Relaxed surfaces of MnFeSi2 (P21)

Miller indices refer to the conventional cell with roughly a = 4.5 Å, b = 4.5 Å, c = 4.5 Å, beta = 90.1°. A slab's termination, or an adsorbate's site, needn't be the most stable one. Unless it was free, the lattice is the bulk crystal's, which may come from another functional.

A (010) slab (6 Fe, 6 Mn and 12 Si atoms, net moment 23.5 μB), relaxed in r2SCAN with the first 8 atoms held:
24
Lattice="4.4988 0 0 0.0432 4.4849 0 0 0 26.5333" pbc="T T F"
Mn 4.011 0.615 11.641
Si 0.482 2.93 11.705
Si 1.832 0.711 12.574
Fe 2.786 2.874 12.642
Mn 0.531 3.87 13.892
Si 4.06 1.555 13.956
Si 2.71 3.774 14.825
Fe 1.756 1.611 14.892
Mn 3.995 0.566 7.08
Si 0.561 2.828 7.098
Si 1.796 0.746 7.952
Fe 2.834 2.914 8.094
Si 4.059 1.535 9.437
Mn 0.541 3.84 9.369
Si 2.72 3.797 10.295
Fe 1.749 1.615 10.367
Mn 4.031 0.641 16.165
Si 0.492 2.93 16.225
Si 1.849 0.684 17.062
Fe 2.807 2.87 17.123
Mn 0.54 3.859 18.437
Si 4.003 1.587 18.656
Fe 1.732 1.725 19.306
Si 2.758 3.928 19.343

A (001) slab (6 Fe, 6 Mn and 12 Si atoms, net moment 23.4 μB), relaxed in r2SCAN with the first 8 atoms held:
24
Lattice="4.5011 0 0 0 4.4851 0 0 0 26.5296" pbc="T T F"
Mn 0.626 3.789 11.639
Si 2.94 2.848 11.679
Mn 2.876 0.523 12.627
Si 0.69 1.464 12.586
Fe 3.877 2.771 13.873
Si 1.559 3.67 13.958
Si 3.81 0.599 14.806
Fe 1.626 1.497 14.891
Mn 0.514 3.825 7.109
Si 2.787 2.834 7.154
Si 0.693 1.521 8.012
Mn 2.886 0.585 8.074
Fe 3.88 2.821 9.376
Si 1.572 3.718 9.458
Si 3.815 0.636 10.275
Fe 1.619 1.536 10.388
Si 2.934 2.797 16.187
Mn 0.642 3.726 16.172
Mn 2.892 0.467 17.134
Si 0.697 1.403 17.085
Fe 3.86 2.703 18.383
Si 1.562 3.691 18.664
Fe 1.78 1.483 19.318
Si 3.983 0.49 19.362

A (100) slab (6 Fe, 6 Mn and 12 Si atoms, net moment 22.2 μB), relaxed in r2SCAN:
24
Lattice="4.5011 0 0 0 4.4988 0 0 0 26.4709" pbc="T T F"
Si 0.689 0.686 7.146
Fe 1.595 2.935 7.287
Si 3.797 2.666 7.98
Mn 2.889 0.484 8.052
Mn 0.639 4.047 9.34
Si 1.565 1.841 9.499
Si 2.952 4.07 10.273
Fe 3.869 1.777 10.372
Fe 1.631 2.836 11.635
Si 0.688 0.515 11.685
Si 3.818 2.749 12.526
Mn 2.875 0.558 12.601
Si 1.568 1.923 13.945
Mn 0.625 4.114 13.87
Fe 3.881 1.835 14.835
Si 2.938 4.156 14.786
Fe 1.618 2.895 16.099
Si 0.701 0.601 16.198
Si 3.815 2.831 16.972
Mn 2.889 0.624 17.13
Mn 0.638 4.188 18.419
Si 1.547 2.005 18.491
Fe 3.845 1.737 19.184
Si 2.94 3.986 19.325

A (101) slab (8 Fe, 8 Mn and 16 Si atoms, net moment 30.8 μB), relaxed in r2SCAN:
32
Lattice="4.5011 0 0 0 6.322 0 0 0 26.6357" pbc="T T F"
Si 1.706 0.309 7.089
Si 0.627 4.531 7.591
Fe 3.919 0.116 7.843
Mn 2.851 4.062 8.296
Mn 0.677 2.304 8.473
Si 2.957 1.796 9.195
Fe 1.611 6.244 9.461
Si 3.797 5.507 9.95
Si 1.555 3.94 10.303
Si 0.667 1.438 10.947
Fe 3.86 3.245 10.884
Mn 2.861 0.806 11.598
Mn 0.617 5.563 11.833
Fe 1.603 3.103 12.531
Si 2.925 4.926 12.489
Si 3.791 2.406 13.107
Si 1.54 0.804 13.528
Fe 3.853 0.107 14.105
Si 0.674 4.605 14.147
Mn 2.867 3.969 14.803
Mn 0.61 2.404 15.038
Si 2.917 1.772 15.689
Fe 1.609 6.286 15.752
Si 3.806 5.592 16.332
Si 1.547 4.024 16.685
Fe 3.862 3.288 17.174
Si 0.706 1.414 17.441
Mn 2.928 0.905 18.163
Mn 0.601 5.47 18.34
Fe 1.668 3.093 18.793
Si 2.878 5 19.045
Si 3.957 2.9 19.547

A (102) slab (12 Fe, 12 Mn and 24 Si atoms, net moment 46.7 μB), relaxed in r2SCAN:
48
Lattice="4.5011 0 0 0 9.9964 0 0 0 24.9575" pbc="T T F"
Si 0.73 7.711 7.001
Mn 0.64 5.257 7.158
Si 1.788 0.068 7.297
Si 3.794 1.923 7.29
Fe 1.575 2.558 7.333
Mn 2.926 6.887 7.496
Si 2.932 4.428 7.603
Fe 3.981 9.374 7.864
Mn 0.599 1.19 9.214
Si 0.619 3.575 9.153
Fe 1.62 8.617 9.231
Si 1.576 6.168 9.368
Si 3.809 7.78 9.541
Mn 2.84 2.776 9.558
Fe 3.86 5.34 9.695
Si 2.919 0.416 9.758
Fe 1.598 4.66 11.199
Si 0.648 9.57 11.169
Mn 0.632 7.201 11.333
Si 1.53 2.165 11.385
Si 3.776 3.798 11.5
Si 2.934 6.393 11.746
Mn 2.845 8.748 11.65
Fe 3.845 1.313 11.754
Fe 1.594 0.639 13.203
Si 0.684 5.556 13.212
Mn 0.594 3.201 13.307
Si 1.525 8.151 13.458
Mn 2.883 4.747 13.625
Si 3.78 9.783 13.573
Si 2.899 2.379 13.788
Fe 3.849 7.288 13.758
Si 0.668 1.536 15.2
Fe 1.61 6.608 15.262
Si 1.558 4.169 15.417
Mn 0.59 9.173 15.4
Si 3.827 5.781 15.589
Mn 2.85 0.762 15.743
Fe 3.87 3.332 15.727
Si 2.87 8.373 15.804
Fe 1.73 2.574 17.093
Si 0.681 7.521 17.355
Mn 0.675 5.061 17.461
Fe 3.826 9.391 17.625
Si 1.543 0.029 17.667
Si 4.038 1.884 17.661
Mn 2.891 6.691 17.8
Si 2.981 4.238 17.957

A (011) slab (8 Fe, 8 Mn and 16 Si atoms, net moment 31.3 μB), relaxed in r2SCAN with the first 14 atoms held:
32
Lattice="4.4851 0 0 -0.0433 6.3638 0 0 0 26.6519" pbc="T T F"
Mn 3.918 1.689 10.947
Si 0.729 6.18 10.957
Fe 2.901 5.568 11.665
Mn 0.653 3.979 11.839
Fe 1.671 1.515 12.536
Si 2.978 3.354 12.554
Si 3.843 0.808 13.148
Si 1.594 5.587 13.504
Si 0.772 3 14.139
Mn 3.918 4.872 14.129
Fe 2.944 2.388 14.846
Mn 0.697 0.799 15.021
Si 3.021 0.174 15.736
Fe 1.671 4.699 15.718
Si 1.421 5.235 6.986
Mn 3.677 4.85 7.687
Si 0.762 3.025 7.801
Mn 0.733 0.721 8.527
Fe 2.974 2.354 8.557
Si 3.016 0.163 9.3
Fe 1.643 4.687 9.395
Si 3.83 4.003 9.961
Si 1.586 2.423 10.329
Si 3.863 4.016 16.371
Si 1.635 2.434 16.662
Mn 3.95 1.699 17.273
Si 0.804 6.159 17.409
Fe 2.993 5.661 18.074
Mn 0.757 3.939 18.346
Fe 1.834 1.481 18.816
Si 3.011 3.523 19.095
Si 4.087 1.468 19.672

A (110) slab (8 Fe, 8 Mn and 16 Si atoms, net moment 30.9 μB), relaxed in r2SCAN with the first 12 atoms held:
32
Lattice="4.4988 0 0 0.0432 6.3541 0 0 0 26.6108" pbc="T T F"
Si 4.103 2.18 10.931
Fe 2.829 4.042 10.938
Fe 1.799 1.556 11.632
Mn 4.097 6.322 11.809
Mn 0.575 3.86 12.526
Si 1.919 5.729 12.536
Si 2.753 3.13 13.117
Si 0.525 1.557 13.494
Fe 2.829 0.854 14.116
Si 4.147 5.346 14.108
Fe 1.842 4.722 14.809
Mn 4.097 3.133 14.986
Si 0.535 1.08 6.99
Si 4.083 5.312 7.634
Fe 2.801 0.902 7.812
Mn 4.113 3.085 8.479
Fe 1.808 4.82 8.469
Si 1.904 2.577 9.261
Mn 0.518 0.662 9.379
Si 2.756 6.333 9.965
Si 0.516 4.733 10.318
Mn 0.584 0.685 15.729
Si 1.913 2.547 15.708
Si 2.817 6.289 16.31
Si 0.573 4.747 16.678
Fe 2.894 4.039 17.243
Si 4.091 2.115 17.337
Fe 1.802 1.492 17.967
Mn 4.147 6.294 18.319
Mn 0.574 3.702 18.892
Si 1.925 5.642 18.878
Si 2.816 3.119 19.47

A (021) slab (12 Fe, 12 Mn and 24 Si atoms, net moment 47.1 μB), relaxed in r2SCAN with the first 16 atoms held:
48
Lattice="4.4851 0 0 -0.0866 10.0603 0 0 0 24.9651" pbc="T T F"
Si 0.729 1.079 11.165
Fe 1.584 6.215 11.188
Mn 0.567 8.773 11.306
Si 1.55 3.735 11.381
Si 3.756 5.351 11.545
Fe 2.901 0.275 11.643
Mn 3.875 2.859 11.748
Si 2.891 7.954 11.787
Fe 1.627 2.192 13.2
Si 0.685 7.116 13.178
Mn 0.61 4.75 13.318
Si 1.507 9.772 13.394
Si 3.8 1.328 13.558
Fe 2.858 6.312 13.656
Si 2.935 3.931 13.8
Mn 3.832 8.896 13.761
Si 0.787 9.131 7.106
Si 1.733 1.64 7.219
Mn 0.677 6.715 7.175
Fe 1.359 4.05 7.262
Si 3.576 3.399 7.494
Si 2.928 5.809 7.584
Mn 3.966 0.865 7.664
Fe 2.931 8.179 7.666
Fe 1.658 0.175 9.158
Mn 0.629 2.72 9.249
Si 0.657 5.095 9.193
Si 1.493 7.768 9.382
Si 3.756 9.368 9.508
Fe 2.855 4.279 9.637
Mn 3.792 6.877 9.703
Si 2.953 1.919 9.751
Si 0.709 3.057 15.195
Fe 1.6 8.223 15.202
Mn 0.647 0.707 15.337
Si 1.576 5.768 15.396
Si 3.807 7.36 15.559
Fe 2.875 2.312 15.755
Mn 3.904 4.887 15.764
Si 2.864 9.974 15.833
Fe 1.762 4.183 17.114
Si 0.724 9.188 17.308
Mn 0.694 6.764 17.411
Si 1.453 1.721 17.529
Si 4.008 3.486 17.728
Fe 2.903 8.315 17.651
Mn 3.711 0.919 17.885
Si 2.972 5.967 17.892

A (210) slab (12 Fe, 12 Mn and 24 Si atoms, net moment 46.7 μB), relaxed in r2SCAN with the first 16 atoms held:
48
Lattice="4.4988 0 0 0.0432 10.0576 0 0 0 24.9521" pbc="T T F"
Si 4.103 0.061 11.154
Mn 0.575 5.18 11.191
Mn 4.097 7.743 11.288
Si 0.525 2.689 11.382
Si 2.753 4.302 11.521
Fe 1.842 9.306 11.622
Fe 2.829 1.826 11.75
Si 1.919 6.95 11.791
Mn 0.575 1.151 13.198
Si 4.147 6.09 13.161
Mn 4.097 3.714 13.295
Si 0.568 8.718 13.389
Si 2.753 0.273 13.528
Fe 1.842 5.277 13.629
Si 1.919 2.921 13.798
Fe 2.872 7.855 13.757
Si 4.149 8.16 7.036
Mn 0.306 3.041 7.077
Si 0.682 0.571 7.219
Mn 4.078 5.776 7.207
Si 2.512 2.364 7.515
Si 1.862 4.859 7.609
Fe 1.863 7.285 7.671
Fe 2.969 9.953 7.812
Si 4.073 4.072 9.116
Mn 4.067 1.687 9.215
Mn 0.607 9.184 9.16
Si 0.529 6.708 9.396
Si 2.795 8.346 9.516
Fe 1.77 3.318 9.625
Fe 2.825 5.849 9.728
Si 1.878 0.961 9.776
Si 4.128 2.045 15.159
Mn 0.614 7.185 15.247
Mn 4.165 9.739 15.345
Si 0.604 4.707 15.426
Si 2.831 6.275 15.5
Fe 1.788 1.23 15.659
Si 1.956 8.954 15.745
Fe 2.92 3.82 15.798
Mn 0.749 3.07 17.204
Mn 4.174 5.753 17.4
Si 4.193 8.134 17.41
Fe 1.893 7.255 17.524
Si 0.501 0.513 17.601
Si 2.996 2.229 17.603
Fe 2.81 9.955 17.602
Si 1.969 4.949 17.852

A (10-2) slab (12 Fe, 12 Mn and 24 Si atoms, net moment 46.7 μB), relaxed in r2SCAN:
48
Lattice="4.5011 0 0 0 10.0739 0 0 0 24.907" pbc="T T F"
Mn 0.887 6.44 7.033
Si 1.588 1.577 7.144
Si 0.572 8.846 7.239
Fe 1.503 3.875 7.397
Si 3.107 7.17 7.543
Si 3.73 4.731 7.6
Mn 2.802 9.683 7.64
Fe 3.857 2.365 7.683
Mn 0.579 0.334 9.063
Si 1.545 5.498 9.177
Fe 1.649 7.832 9.246
Si 0.696 2.799 9.435
Si 2.897 1.162 9.497
Mn 2.907 3.683 9.721
Fe 3.861 6.24 9.66
Si 3.823 8.592 9.737
Si 1.551 9.487 11.079
Mn 0.611 4.346 11.185
Fe 1.648 1.765 11.291
Si 0.695 6.84 11.36
Fe 3.875 0.172 11.603
Si 2.925 5.194 11.558
Si 3.825 2.538 11.769
Mn 2.878 7.696 11.753
Si 1.575 3.441 13.138
Mn 0.628 8.357 13.154
Si 0.674 0.784 13.349
Fe 1.625 5.806 13.305
Si 2.945 9.212 13.547
Fe 3.898 4.213 13.616
Mn 2.862 1.633 13.722
Si 3.802 6.565 13.828
Mn 0.656 2.295 15.186
Si 1.573 7.46 15.17
Fe 1.611 9.812 15.247
Si 0.646 4.816 15.41
Si 2.946 3.18 15.472
Si 3.796 0.481 15.73
Fe 3.899 8.22 15.661
Mn 2.83 5.645 15.844
Fe 1.606 3.613 17.224
Si 1.48 1.248 17.307
Mn 0.552 6.369 17.267
Si 0.856 8.882 17.364
Fe 3.754 2.104 17.51
Si 2.823 7.206 17.668
Si 3.839 4.402 17.763
Mn 3.138 9.613 17.874

A (10-1) slab (8 Fe, 8 Mn and 16 Si atoms, net moment 29.3 μB), relaxed in r2SCAN:
32
Lattice="4.5011 0 0 0 6.3831 0 0 0 26.5916" pbc="T T F"
Si 0.682 2.384 7.107
Mn 2.91 2.987 7.699
Si 1.58 4.967 7.81
Fe 3.846 5.551 8.543
Fe 1.634 0.789 8.639
Si 3.827 1.374 9.246
Mn 0.605 3.282 9.345
Si 2.908 3.919 9.943
Si 0.719 5.565 10.305
Si 1.549 1.782 10.919
Mn 2.899 6.269 10.9
Fe 3.871 2.355 11.633
Fe 1.633 3.978 11.817
Mn 0.609 0.067 12.48
Si 3.812 4.553 12.503
Si 2.924 0.765 13.118
Si 0.673 2.378 13.474
Mn 2.86 3.076 14.111
Si 1.561 4.973 14.089
Fe 3.884 5.549 14.775
Fe 1.62 0.788 14.959
Si 3.799 1.362 15.672
Mn 0.648 3.258 15.692
Si 2.97 3.962 16.287
Si 0.658 5.608 16.649
Mn 2.856 6.245 17.247
Si 1.576 1.77 17.345
Fe 3.885 2.354 17.953
Fe 1.596 3.976 18.049
Si 3.831 4.56 18.781
Mn 0.66 0.156 18.893
Si 2.933 0.76 19.485

A (11-1) slab (8 Fe, 8 Mn and 16 Si atoms, net moment 32.8 μB), relaxed in r2SCAN with the first 14 atoms held:
32
Lattice="6.3639 0 0 -3.153 5.5168 0 0 0 24.2969" pbc="T T F"
Si 1.43 0.763 10.4
Si -0.752 2.502 10.414
Si 1.8 3.537 10.418
Mn 5.594 0.328 11.172
Mn 3.312 1.852 11.156
Fe -0.03 4.626 11.164
Si -2.321 4.108 11.983
Fe 0.834 2.248 12.314
Si 2.432 0.649 13.001
Si 4.984 1.684 13.005
Si 1.46 4.427 12.986
Mn -3.022 5.516 13.743
Fe 3.154 2.773 13.751
Mn -0.74 3.992 13.759
Fe 3.984 0.44 7.296
Si 4.566 2.675 7.741
Si 2.5 4.362 7.741
Si -1.437 5.328 7.706
Mn 2.383 2.127 8.522
Mn 0.163 3.696 8.501
Fe -0.094 0.988 8.564
Si 3.995 0.426 9.459
Fe 3.998 4.093 9.73
Si 0.888 2.301 14.548
Fe 4.016 0.382 14.852
Si 4.604 2.584 15.631
Si -1.362 5.25 15.661
Si 2.517 4.282 15.757
Fe -0.081 0.979 16.166
Mn 2.422 1.964 16.446
Mn 0.237 3.625 16.479
Si 4.313 0.299 17.244

A (111) slab (8 Fe, 8 Mn and 16 Si atoms, net moment 32.6 μB), relaxed in r2SCAN with the first 14 atoms held:
32
Lattice="6.322 0 0 3.1707 5.5178 0 0 0 24.3924" pbc="T T F"
Fe 6.437 1.907 10.59
Mn 3.97 3.141 10.602
Fe 6.266 4.68 10.611
Si 8.1 3.593 11.35
Si 4.602 0.85 11.372
Si 3.977 5.308 11.38
Mn 2.41 1.406 12.045
Si 5.574 3.235 12.347
Fe 6.266 1.009 13.215
Fe 3.285 3.753 13.194
Mn 7.141 4.987 13.205
Si 3.977 1.636 13.984
Si 7.773 2.696 13.975
Si 4.949 5.439 13.953
Si 8.568 4.711 7.025
Mn 0.925 1.132 7.678
Fe 3.43 0.126 8.14
Fe 3.044 2.799 8.17
Si 5.067 1.823 8.636
Si 4.649 4.409 8.574
Si 7.133 3.402 8.652
Mn 8.759 5.092 9.478
Si 2.315 1.379 9.777
Mn 5.583 3.264 14.676
Si 8.759 5.089 14.936
Fe 3.307 0.065 15.809
Fe 3.107 2.876 15.829
Mn 0.834 1.299 15.871
Si 4.918 1.742 16.553
Si 7.178 3.49 16.56
Si 4.605 4.542 16.588
Mn 8.733 5.101 17.263

A (201) slab (12 Fe, 12 Mn and 24 Si atoms, net moment 46.1 μB), relaxed in r2SCAN:
48
Lattice="4.5011 0 0 0 10.0148 0 0 0 26.7408" pbc="T T F"
Si 0.598 9.271 7.225
Si 1.682 5.024 7.844
Mn 2.823 8.812 7.933
Fe 1.644 1.119 8.246
Fe 3.916 4.959 8.63
Mn 0.631 7.267 8.594
Si 3.859 0.712 8.833
Si 0.671 3.107 9.018
Si 2.921 6.955 9.411
Mn 2.897 2.773 9.851
Si 1.562 9.298 9.852
Fe 1.62 5.261 10.242
Fe 3.871 8.869 10.558
Mn 0.635 1.356 10.693
Si 3.795 4.717 10.942
Si 0.669 7.175 11.198
Si 2.944 0.957 11.499
Si 1.574 3.357 11.782
Mn 2.867 6.786 11.989
Fe 1.611 9.263 12.175
Fe 3.875 2.872 12.576
Mn 0.62 5.362 12.705
Si 3.796 8.793 12.912
Si 0.682 1.159 13.202
Si 2.932 4.999 13.538
Si 1.546 7.379 13.829
Mn 2.87 0.796 14.036
Fe 1.625 3.286 14.165
Fe 3.862 6.91 14.566
Mn 0.617 9.387 14.752
Si 3.825 2.801 14.959
Si 0.693 5.201 15.242
Si 2.919 8.998 15.543
Si 1.545 1.44 15.799
Mn 2.885 4.801 16.048
Fe 1.62 7.303 16.183
Fe 3.871 0.896 16.499
Mn 0.646 3.385 16.89
Si 3.812 6.875 16.889
Si 0.67 9.218 17.33
Si 2.921 3.051 17.723
Si 1.609 5.446 17.908
Fe 1.666 1.199 18.111
Mn 2.882 8.906 18.146
Fe 3.894 5.039 18.495
Mn 0.572 7.361 18.808
Si 3.933 1.134 18.897
Si 2.849 6.902 19.516
